Relaxed structures from a DFT study of gaseous GeH2(PMe3); name: dihydrido(trimethylphosphine)germanium

They can include metastable forms and fragments. An ion may have rearranged or come apart. Learned potentials proposed many of the starting structures.

The neutral form of GeH2(PMe3) (3 C, 1 Ge, 11 H and 1 P atoms, singlet), relaxed in ωB97X-D3(BJ):
16
pbc="F F F"
Ge 1.172 1.881 1.288
H 1.935 2.115 -0.093
H -0.093 2.745 0.845
C -1.301 -0.551 1.107
P 0.111 0.1 0.174
C -0.554 0.411 -1.485
C 1.209 -1.327 -0.045
H -0.959 -0.859 2.106
H -1.765 -1.408 0.596
H -2.046 0.249 1.23
H -1.291 1.224 -1.423
H -1.028 -0.488 -1.91
H 0.266 0.743 -2.137
H 0.692 -2.167 -0.532
H 2.07 -1.022 -0.658
H 1.584 -1.644 0.939

The cation of GeH2(PMe3) (3 C, 1 Ge, 11 H and 1 P atoms, charge +1, doublet), relaxed in ωB97X-D3(BJ):
16
pbc="F F F"
Ge 1.054 1.845 1.043
H 2.238 2.214 0.141
H -0.028 2.921 1.185
C -1.326 -0.541 1.121
P 0.038 0 0.082
C -0.605 0.368 -1.56
C 1.232 -1.336 -0.058
H -0.952 -0.804 2.12
H -1.807 -1.421 0.669
H -2.066 0.267 1.215
H -1.35 1.173 -1.497
H -1.078 -0.534 -1.979
H 0.216 0.687 -2.218
H 0.75 -2.217 -0.51
H 2.073 -1.02 -0.692
H 1.612 -1.602 0.938

The anion of GeH2(PMe3) (3 C, 1 Ge, 11 H and 1 P atoms, charge -1, doublet), relaxed in ωB97X-D3(BJ):
16
pbc="F F F"
Ge 0.489 2.124 2.863
H 1.019 2.321 4.374
H 0.94 0.571 2.822
C -0.364 -1.44 -2.005
P -0.571 0.256 -1.301
C -1.402 -0.164 0.279
C 1.134 0.55 -0.694
H 0.107 -2.129 -1.282
H 0.262 -1.395 -2.91
H -1.346 -1.847 -2.294
H -1.401 0.721 0.934
H -2.444 -0.464 0.085
H -0.879 -0.972 0.816
H 1.512 -0.3 -0.103
H 1.136 1.434 -0.037
H 1.809 0.736 -1.545

The neutral form of GeH(PMe3) (3 C, 1 Ge, 10 H and 1 P atoms, doublet), relaxed in ωB97X-D3(BJ):
15
pbc="F F F"
Ge -2.197 0.188 -1.621
H -1.169 -0.454 -2.67
C -0.719 0.685 1.49
P -0.355 0.057 -0.175
C 1.113 0.997 -0.689
C 0.294 -1.616 0.117
H -1.037 1.735 1.415
H 0.157 0.614 2.152
H -1.55 0.105 1.917
H 0.842 2.057 -0.798
H 1.443 0.625 -1.67
H 1.933 0.898 0.039
H -0.508 -2.244 0.53
H 1.149 -1.603 0.81
H 0.605 -2.045 -0.847

The cation of GeH(PMe3) (3 C, 1 Ge, 10 H and 1 P atoms, charge +1, singlet), relaxed in ωB97X-D3(BJ):
15
pbc="F F F"
Ge -2.525 0.243 -0.925
H -1.867 -0.357 -2.237
C -0.202 0.681 1.684
P -0.303 0.071 -0.007
C 0.872 1.009 -1.003
C 0.223 -1.654 -0.003
H -0.492 1.742 1.716
H 0.824 0.576 2.067
H -0.888 0.11 2.328
H 0.59 2.073 -1.023
H 0.884 0.62 -2.031
H 1.878 0.918 -0.567
H -0.464 -2.261 0.606
H 1.234 -1.729 0.426
H 0.235 -2.043 -1.031

The anion of GeH(PMe3) (3 C, 1 Ge, 10 H and 1 P atoms, charge -1, singlet), relaxed in ωB97X-D3(BJ):
15
pbc="F F F"
Ge -2.243 0.218 -1.582
H -1.274 -0.436 -2.704
C -0.743 0.683 1.446
P -0.426 0.058 -0.247
C 1.135 0.962 -0.656
C 0.329 -1.587 0.132
H -1.052 1.736 1.379
H 0.151 0.599 2.086
H -1.568 0.104 1.885
H 0.898 2.033 -0.724
H 1.464 0.628 -1.652
H 1.944 0.794 0.078
H -0.445 -2.217 0.591
H 1.213 -1.522 0.793
H 0.616 -2.051 -0.825
